Relaxed structures from a DFT study of these cases:
- tricarbonyl(trimethylenemethane)ruthenium adsorbed on a full inhibitor layer of 1-hexyne (bound by BuCCH → C6H9* + ½ H2; 6.3 per nm²) on bare Ru(0001)
- the reaction Ru(tmm)(CO)3 → Ru(tmm)(CO)2* + CO* (Ru(tmm)(CO)3 = tricarbonyl(trimethylenemethane)ruthenium) at a full inhibitor layer of 1-hexyne (bound by BuCCH → C6H9* + ½ H2; 6.3 per nm²) on bare Ru(0001)
- the reaction Ru(tmm)(CO)3 → C7H5O3Ru* + H* (by C-H scission; Ru(tmm)(CO)3 = tricarbonyl(trimethylenemethane)ruthenium) at a full inhibitor layer of 1-hexyne (bound by BuCCH → C6H9* + ½ H2; 6.3 per nm²) on bare Ru(0001)
- tricarbonyl(trimethylenemethane)ruthenium adsorbed on a full inhibitor layer of 1-hexyne (bound by BuCCH → C6H9* + ½ H2; 6.3 per nm²), less one molecule per cell, on bare Ru(0001)
- the reaction Ru(tmm)(CO)3 → C7H5O3Ru* + H* (by C-H scission; Ru(tmm)(CO)3 = tricarbonyl(trimethylenemethane)ruthenium) at a full inhibitor layer of 1-hexyne (bound by BuCCH → C6H9* + ½ H2; 6.3 per nm²), less one molecule per cell, on bare Ru(0001)
- the reaction Ru(tmm)(CO)3 → Ru(tmm)(CO)2* + CO* (Ru(tmm)(CO)3 = tricarbonyl(trimethylenemethane)ruthenium) at a full inhibitor layer of 1-hexyne (bound by BuCCH → C6H9* + ½ H2; 6.3 per nm²), less one molecule per cell, on bare Ru(0001)

They can include metastable forms and reference structures, such as a clean host or a free molecule. Learned potentials proposed many of the starting structures, and made any amorphous part.

A slab (C61H87O3Ru101), relaxed in r2SCAN+rVV10 with the first 50 atoms held:
252
Lattice="13.485 0 0 -6.7425 11.6784 0 0 0 32.5" pbc="T T F"
Ru 0 1.557 6
Ru 2.697 1.557 6
Ru 5.394 1.557 6
Ru 8.091 1.557 6
Ru 10.788 1.557 6
Ru -1.349 3.893 6
Ru 1.348 3.893 6
Ru 4.045 3.893 6
Ru 6.742 3.893 6
Ru 9.439 3.893 6
Ru -2.697 6.229 6
Ru 0 6.229 6
Ru 2.697 6.229 6
Ru 5.394 6.229 6
Ru 8.091 6.229 6
Ru -4.046 8.564 6
Ru -1.349 8.564 6
Ru 1.348 8.564 6
Ru 4.045 8.564 6
Ru 6.742 8.564 6
Ru -5.394 10.9 6
Ru -2.697 10.9 6
Ru 0 10.9 6
Ru 2.697 10.9 6
Ru 5.394 10.9 6
Ru 1.348 0.779 8.126
Ru 4.045 0.779 8.126
Ru 6.742 0.779 8.126
Ru 9.439 0.779 8.126
Ru 12.136 0.779 8.126
Ru 0 3.114 8.126
Ru 2.697 3.114 8.126
Ru 5.394 3.114 8.126
Ru 8.091 3.114 8.126
Ru 10.788 3.114 8.126
Ru -1.349 5.45 8.126
Ru 1.348 5.45 8.126
Ru 4.045 5.45 8.126
Ru 6.742 5.45 8.126
Ru 9.439 5.45 8.126
Ru -2.697 7.786 8.126
Ru 0 7.786 8.126
Ru 2.697 7.786 8.126
Ru 5.394 7.786 8.126
Ru 8.091 7.786 8.126
Ru -4.046 10.121 8.126
Ru -1.349 10.121 8.126
Ru 1.348 10.121 8.126
Ru 4.045 10.121 8.126
Ru 6.742 10.121 8.126
Ru 2.706 1.556 10.211
Ru 5.4 1.55 10.222
Ru 8.082 1.55 10.225
Ru 10.787 1.563 10.214
Ru -1.331 3.887 10.227
Ru 1.349 3.864 10.232
Ru 4.051 3.897 10.245
Ru 9.438 3.899 10.208
Ru -2.686 6.225 10.215
Ru 5.4 6.219 10.227
Ru 8.081 6.222 10.215
Ru -4.041 8.571 10.21
Ru -1.334 8.556 10.214
Ru 1.346 8.552 10.229
Ru 4.035 8.572 10.213
Ru -5.402 10.892 10.216
Ru -2.696 10.901 10.221
Ru 2.707 10.909 10.212
Ru 5.404 10.895 10.217
Ru 0.008 1.582 10.253
Ru 6.734 3.927 10.283
Ru 2.706 6.223 10.252
Ru 0.01 6.251 10.294
Ru 6.747 8.601 10.256
Ru -0.005 10.927 10.258
Ru 4.071 0.715 12.319
Ru 9.421 0.724 12.318
Ru 1.383 0.781 12.321
Ru 12.116 0.809 12.317
Ru 2.626 3.079 12.35
Ru 8.126 3.122 12.326
Ru 10.8 3.064 12.3
Ru -1.38 5.431 12.345
Ru 1.382 5.387 12.317
Ru 9.415 5.395 12.3
Ru -2.676 7.724 12.291
Ru 2.687 7.722 12.348
Ru 5.37 7.812 12.303
Ru 8.13 7.788 12.31
Ru -4.077 10.069 12.315
Ru -1.381 10.098 12.333
Ru 1.386 10.137 12.302
Ru 4.077 10.077 12.321
Ru 5.394 3.057 12.392
Ru 4.089 5.434 12.389
Ru 6.737 0.668 12.577
Ru 0.012 3.046 12.561
Ru 6.749 5.349 12.638
Ru 0.003 7.667 12.589
Ru 6.759 10.024 12.597
H 3.938 3.818 13.268
C 8.257 1.811 13.718
C -1.471 4.064 13.732
C 8.279 6.496 13.713
C -1.508 8.743 13.712
C 1.515 8.868 13.696
C -5.229 11.179 13.748
C 5.246 11.179 13.699
C 5.292 1.705 13.794
C 5.255 6.608 13.76
C 1.561 3.689 13.982
C 8.259 0.534 14.133
C 11.827 2.801 14.144
C 8.324 5.224 14.142
C -1.577 7.465 14.125
C 5.128 0.434 14.18
H 1.429 4.824 14.165
C 1.525 7.616 14.171
C -5.171 9.911 14.172
C 5.209 9.925 14.161
C 5.288 5.386 14.278
H 2.838 1.487 15.089
H 10.953 1.197 15.186
H -2.798 10.742 15.219
C 1.39 3.071 15.282
H -2.808 6.247 15.29
H -1.114 10.414 15.32
C 11.664 2.001 15.389
H 9.581 4.128 15.374
C 8.57 4.536 15.432
H -1.146 5.818 15.367
C -1.809 6.685 15.371
H 7.867 8.249 15.391
H 4.257 8.57 15.442
H -3.953 8.69 15.351
C -4.959 9.122 15.416
H 2.397 10.817 15.439
C -1.833 11.236 15.37
C 1.557 11.517 15.443
H 7.918 3.662 15.513
H 4.472 3.877 15.503
C 1.563 7.059 15.546
C 5.09 9.275 15.489
H 0.674 10.883 15.537
H 12.615 1.485 15.562
C 5.112 4.76 15.613
H 2.348 6.304 15.618
C 2.026 1.853 15.707
H 0.631 6.522 15.73
H 5.97 8.647 15.665
H 6.073 4.356 15.943
H 1.38 1.059 16.073
H 0.255 4.671 16.216
H 4.288 6.675 16.24
C 0.608 3.654 16.331
H 7.606 1.561 16.537
H 2.678 8.65 16.503
H 0.957 8.89 16.504
C 8.392 0.802 16.621
H 9.333 1.341 16.55
C 8.426 5.447 16.648
H 7.476 5.977 16.575
H 9.19 6.227 16.617
C 1.73 8.125 16.633
H 3.946 10.762 16.562
H 5.66 11.047 16.584
C 11.245 2.758 16.655
H 10.166 2.874 16.662
H -1.842 3.774 16.657
C 4.529 5.712 16.693
C -1.678 7.45 16.68
H -0.738 8.002 16.702
H -2.459 8.209 16.737
C -5.119 9.851 16.749
C 4.909 10.254 16.651
C 4.947 0.184 16.757
H -0.1 3.002 16.799
H 7.392 10.339 16.799
H -4.379 10.652 16.839
H 4.078 0.831 16.884
H 5.825 0.822 16.87
H 3.573 5.285 17.024
Ru 2.327 3.137 17.541
H 6.106 6.751 17.71
H -2.673 10.137 17.691
H -0.94 10.119 17.687
H -0.837 1.536 17.753
H -0.922 5.801 17.831
H -2.655 5.893 17.797
H 7.733 8.079 17.768
H -4.038 8.302 17.769
C -1.802 10.78 17.834
C 11.666 1.997 17.914
C 5.421 5.926 17.919
C -1.757 6.51 17.879
C -4.979 8.845 17.889
C 8.309 0.094 17.961
H 7.724 3.909 17.975
H 9.45 4.101 17.958
C 8.517 4.666 17.955
C 1.645 7.498 18.014
H 4.227 8.766 18.022
H 5.949 8.982 18.017
C 5.007 9.532 17.988
H 2.38 11.045 18.028
H 0.651 11.182 17.996
H 10.99 1.151 18.056
C 4.14 2.888 18.115
H 6.041 5.043 18.05
H 2.467 6.791 18.12
H 0.739 6.892 18.065
C 1.655 1.753 18.581
O 5.195 2.812 18.569
C 1.85 4.377 18.914
H 7.507 1.736 19.126
H -1.024 3.651 19.063
H 0.832 9.183 19.12
C 8.346 1.037 19.156
H 9.262 1.628 19.175
C 11.73 2.846 19.175
C 8.469 5.506 19.226
C 4.733 6.201 19.25
H 4.134 7.11 19.245
C -1.741 7.222 19.224
C 1.655 8.468 19.186
H 2.578 9.046 19.235
C 4.921 10.419 19.222
H 5.704 11.181 19.215
O 1.325 0.931 19.32
H 7.56 6.101 19.293
H 9.311 6.196 19.276
H -0.843 7.828 19.341
H -2.598 7.891 19.332
C -5.045 9.425 19.291
H 3.963 10.937 19.296
C -1.809 11.316 19.258
H 10.769 3.31 19.408
H 4.039 0.233 19.451
H 5.796 0.276 19.452
H 4.085 5.374 19.541
H 7.507 9.958 19.464
H -4.235 10.133 19.468
O 1.405 4.95 19.807
H 12.027 2.245 20.037
H 5.481 6.315 20.038
H -1.768 6.507 20.049
H -4.967 8.633 20.04
H -1.793 10.498 19.983
H 8.287 0.485 20.097
H 8.513 4.867 20.111
H 1.552 7.926 20.129
H 5.044 9.826 20.132

A slab (C61H87O3Ru101, net moment 1 μB), relaxed in r2SCAN+rVV10 with the first 50 atoms held:
252
Lattice="13.485 0 0 -6.7425 11.6784 0 0 0 32.5" pbc="T T F"
Ru 0 1.557 6
Ru 2.697 1.557 6
Ru 5.394 1.557 6
Ru 8.091 1.557 6
Ru 10.788 1.557 6
Ru -1.349 3.893 6
Ru 1.348 3.893 6
Ru 4.045 3.893 6
Ru 6.742 3.893 6
Ru 9.439 3.893 6
Ru -2.697 6.229 6
Ru 0 6.229 6
Ru 2.697 6.229 6
Ru 5.394 6.229 6
Ru 8.091 6.229 6
Ru -4.046 8.564 6
Ru -1.349 8.564 6
Ru 1.348 8.564 6
Ru 4.045 8.564 6
Ru 6.742 8.564 6
Ru -5.394 10.9 6
Ru -2.697 10.9 6
Ru 0 10.9 6
Ru 2.697 10.9 6
Ru 5.394 10.9 6
Ru 1.348 0.779 8.126
Ru 4.045 0.779 8.126
Ru 6.742 0.779 8.126
Ru 9.439 0.779 8.126
Ru 12.136 0.779 8.126
Ru 0 3.114 8.126
Ru 2.697 3.114 8.126
Ru 5.394 3.114 8.126
Ru 8.091 3.114 8.126
Ru 10.788 3.114 8.126
Ru -1.349 5.45 8.126
Ru 1.348 5.45 8.126
Ru 4.045 5.45 8.126
Ru 6.742 5.45 8.126
Ru 9.439 5.45 8.126
Ru -2.697 7.786 8.126
Ru 0 7.786 8.126
Ru 2.697 7.786 8.126
Ru 5.394 7.786 8.126
Ru 8.091 7.786 8.126
Ru -4.046 10.121 8.126
Ru -1.349 10.121 8.126
Ru 1.348 10.121 8.126
Ru 4.045 10.121 8.126
Ru 6.742 10.121 8.126
Ru 5.4 1.55 10.222
Ru 8.082 1.549 10.225
Ru 2.706 1.556 10.212
Ru 10.787 1.563 10.213
Ru -1.334 3.885 10.224
Ru 1.348 3.864 10.23
Ru 4.051 3.897 10.244
Ru 9.439 3.898 10.209
Ru -2.686 6.225 10.214
Ru 5.4 6.219 10.227
Ru 8.082 6.22 10.216
Ru -4.041 8.57 10.21
Ru -1.334 8.556 10.213
Ru 1.346 8.551 10.229
Ru 4.035 8.571 10.214
Ru -5.402 10.891 10.216
Ru -2.696 10.9 10.22
Ru 2.708 10.908 10.212
Ru 5.404 10.895 10.217
Ru 0.007 1.582 10.255
Ru 6.734 3.926 10.282
Ru 0.011 6.25 10.294
Ru 2.706 6.222 10.252
Ru 6.747 8.6 10.256
Ru -0.005 10.927 10.257
Ru 4.072 0.714 12.319
Ru 9.423 0.724 12.318
Ru 1.383 0.778 12.32
Ru 12.116 0.808 12.316
Ru 2.628 3.077 12.348
Ru 8.125 3.122 12.327
Ru 10.804 3.063 12.303
Ru -1.38 5.431 12.343
Ru 1.382 5.386 12.316
Ru 9.416 5.394 12.302
Ru -2.675 7.724 12.291
Ru 2.688 7.721 12.348
Ru 5.371 7.81 12.304
Ru 8.129 7.788 12.31
Ru -4.076 10.069 12.314
Ru -1.38 10.099 12.331
Ru 1.387 10.137 12.302
Ru 4.078 10.076 12.321
Ru 5.394 3.058 12.39
Ru 4.089 5.432 12.389
Ru 6.739 0.669 12.576
Ru 0.014 3.047 12.571
Ru 6.748 5.348 12.637
Ru 0.003 7.667 12.589
Ru 6.76 10.024 12.596
H 3.935 3.818 13.27
C 8.259 1.81 13.717
C -1.473 4.07 13.734
C 8.278 6.493 13.712
C -1.507 8.746 13.711
C 1.516 8.868 13.697
C -5.228 11.178 13.749
C 5.246 11.179 13.699
C 5.294 1.706 13.792
C 5.256 6.606 13.762
C 1.542 3.676 13.967
C 8.262 0.533 14.133
C 11.848 2.803 14.145
C 8.322 5.221 14.142
C -1.58 7.47 14.126
C 5.129 0.436 14.179
H 1.44 4.815 14.155
C 1.526 7.616 14.172
C -5.17 9.909 14.172
C 5.211 9.924 14.162
C 5.279 5.385 14.281
H 2.826 1.499 15.076
H 10.995 1.193 15.198
H -2.798 10.749 15.224
C 1.376 3.069 15.288
H -2.824 6.267 15.293
H -1.115 10.416 15.321
C 11.697 2.007 15.395
H 9.571 4.118 15.378
C 8.562 4.532 15.432
H -1.168 5.818 15.367
C -1.819 6.694 15.373
H 7.87 8.248 15.392
H 4.26 8.569 15.444
H -3.95 8.69 15.35
C -4.956 9.121 15.415
H 2.394 10.807 15.433
C -1.831 11.24 15.371
C 1.562 11.516 15.443
H 7.905 3.661 15.511
H 4.46 3.874 15.504
C 1.557 7.055 15.545
C 5.093 9.275 15.49
H 0.673 10.891 15.542
H -0.83 1.504 15.569
C 5.1 4.757 15.616
H 2.333 6.291 15.618
C 2.031 1.869 15.712
H 0.619 6.53 15.726
H 5.974 8.649 15.666
H 6.06 4.353 15.946
H 1.412 1.08 16.13
H 0.234 4.689 16.163
H 4.274 6.67 16.243
C 0.612 3.687 16.309
H 9.361 1.325 16.55
H 7.636 1.567 16.54
H 2.687 8.631 16.511
H 0.969 8.889 16.511
C 8.413 0.798 16.621
C 8.417 5.442 16.649
H 7.468 5.972 16.576
H 9.182 6.222 16.618
C 1.733 8.115 16.637
H 3.947 10.762 16.562
H 5.661 11.049 16.583
C 11.273 2.765 16.658
H 10.193 2.878 16.662
H -1.817 3.781 16.659
C 4.516 5.708 16.697
C -1.679 7.457 16.682
H -0.734 8 16.702
H -2.453 8.223 16.742
C -5.116 9.851 16.748
C 4.912 10.255 16.652
C 4.955 0.193 16.756
H 7.395 10.339 16.797
H -4.376 10.652 16.837
H 4.089 0.844 16.883
H 5.836 0.828 16.865
H -0.033 3.049 16.884
H 3.565 5.277 17.03
Ru 2.283 3.1 17.609
H 6.097 6.75 17.709
H -0.938 10.126 17.686
H -2.67 10.152 17.695
H -0.804 1.557 17.766
H -0.933 5.802 17.831
H -2.665 5.904 17.796
H 7.734 8.082 17.772
H -4.037 8.303 17.771
C -1.797 10.791 17.835
C 11.692 2.006 17.918
C 5.413 5.925 17.919
C -1.764 6.516 17.879
C -4.976 8.847 17.89
C 8.32 0.09 17.96
H 7.714 3.904 17.975
H 9.441 4.092 17.955
C 8.509 4.659 17.955
C 1.641 7.484 18.016
H 4.231 8.769 18.024
H 5.952 8.984 18.018
C 5.01 9.534 17.989
H 2.383 11.033 18.029
H 0.655 11.187 17.992
H 11.025 1.152 18.053
C 4.09 2.877 18.146
H 6.032 5.041 18.05
H 2.457 6.77 18.123
H 0.731 6.886 18.064
O 5.166 2.827 18.554
C 1.626 1.713 18.714
C 1.814 4.337 18.972
H 7.53 1.739 19.123
H -1.033 3.669 19.08
H 0.838 9.175 19.12
C 8.362 1.031 19.155
H 9.285 1.613 19.178
C 11.731 2.854 19.182
C 8.464 5.499 19.226
C 4.723 6.199 19.25
H 4.127 7.11 19.246
C -1.745 7.226 19.226
C 1.656 8.454 19.188
H 2.583 9.026 19.239
C 4.925 10.422 19.223
H 5.708 11.183 19.217
H 7.554 6.093 19.295
H 9.305 6.191 19.274
H -0.844 7.826 19.346
H -2.598 7.9 19.334
C -5.039 9.435 19.289
H 3.967 10.941 19.296
C -1.797 11.328 19.259
H 5.808 0.289 19.448
H 10.762 3.305 19.406
H 4.052 0.246 19.455
O 1.357 0.956 19.542
H 4.072 5.373 19.536
H 7.514 9.972 19.459
H -4.226 10.14 19.462
O 1.408 4.958 19.851
H 12.027 2.255 20.047
H 5.47 6.308 20.041
H -1.778 6.51 20.05
H -4.965 8.647 20.043
H -1.778 10.511 19.984
H 8.294 0.48 20.096
H 8.51 4.86 20.111
H 1.548 7.913 20.131
H 5.046 9.829 20.132
